Relaxed crystal structures

Li5Pt2 (R-3m), relaxed in r2SCAN:
{"group": "R-3m", "cell": {"a": 4.216, "c": 18.717}, "sites": [["Li", "3a", 0, 0, 0], ["Li", "6c", 0, 0, 0.1452], ["Li", "6c", 0, 0, 0.287], ["Pt", "6c", 0, 0, 0.4294]]}

Li6IrPt2 (R-3m), relaxed in r2SCAN:
{"group": "R-3m", "cell": {"a": 7.345, "c": 7.721}, "sites": [["Ir", "3a", 0, 0, 0], ["Pt", "6c", 0, 0, 0.3295], ["Li", "18g", 0.3333, 0, 0.5]]}

Li2RhGa2 (R-3m), relaxed in r2SCAN:
{"group": "R-3m", "cell": {"a": 4.191, "c": 13.69}, "sites": [["Rh", "3a", 0, 0, 0], ["Li", "6c", 0, 0, 0.1983], ["Ga", "6c", 0, 0, 0.3927]]}

Li5Pt3 (R-3m), relaxed in r2SCAN:
{"group": "R-3m", "cell": {"a": 4.189, "c": 20.939}, "sites": [["Pt", "3a", 0, 0, 0], ["Pt", "6c", 0, 0, 0.1254], ["Li", "6c", 0, 0, 0.2535], ["Li", "6c", 0, 0, 0.3809], ["Li", "3b", 0, 0, 0.5]]}

Li5Ir2Ga3 (R-3m), relaxed in r2SCAN:
{"group": "R-3m", "cell": {"a": 4.219, "c": 52.578}, "sites": [["Li", "6c", 0, 0, 0.0265], ["Ga", "6c", 0, 0, 0.0747], ["Ir", "6c", 0, 0, 0.1241], ["Li", "6c", 0, 0, 0.1758], ["Li", "6c", 0, 0, 0.2252], ["Ir", "6c", 0, 0, 0.2746], ["Ga", "6c", 0, 0, 0.3225], ["Li", "6c", 0, 0, 0.3737], ["Li", "6c", 0, 0, 0.4223], ["Ga", "6c", 0, 0, 0.4705]]}

Li2IrGa (R-3m), relaxed in r2SCAN:
{"group": "R-3m", "cell": {"a": 4.257, "c": 20.394}, "sites": [["Ga", "3a", 0, 0, 0], ["Li", "6c", 0, 0, 0.1195], ["Li", "6c", 0, 0, 0.2551], ["Ir", "6c", 0, 0, 0.3816], ["Ga", "3b", 0, 0, 0.5]]}

Li6Ir2Ga3 (R-3m), relaxed in r2SCAN:
{"group": "R-3m", "cell": {"a": 4.259, "c": 28.751}, "sites": [["Ga", "3a", 0, 0, 0], ["Ir", "6c", 0, 0, 0.0851], ["Li", "6c", 0, 0, 0.1813], ["Li", "6c", 0, 0, 0.2691], ["Li", "6c", 0, 0, 0.3642], ["Ga", "6c", 0, 0, 0.4487]]}

Li10Ir4Ga5 (R-3m), relaxed in r2SCAN:
{"group": "R-3m", "cell": {"a": 4.227, "c": 49.597}, "sites": [["Ga", "3a", 0, 0, 0], ["Ir", "6c", 0, 0, 0.0498], ["Li", "6c", 0, 0, 0.103], ["Li", "6c", 0, 0, 0.1563], ["Ir", "6c", 0, 0, 0.2116], ["Ga", "6c", 0, 0, 0.2633], ["Li", "6c", 0, 0, 0.3126], ["Li", "6c", 0, 0, 0.3679], ["Li", "6c", 0, 0, 0.418], ["Ga", "6c", 0, 0, 0.4686]]}
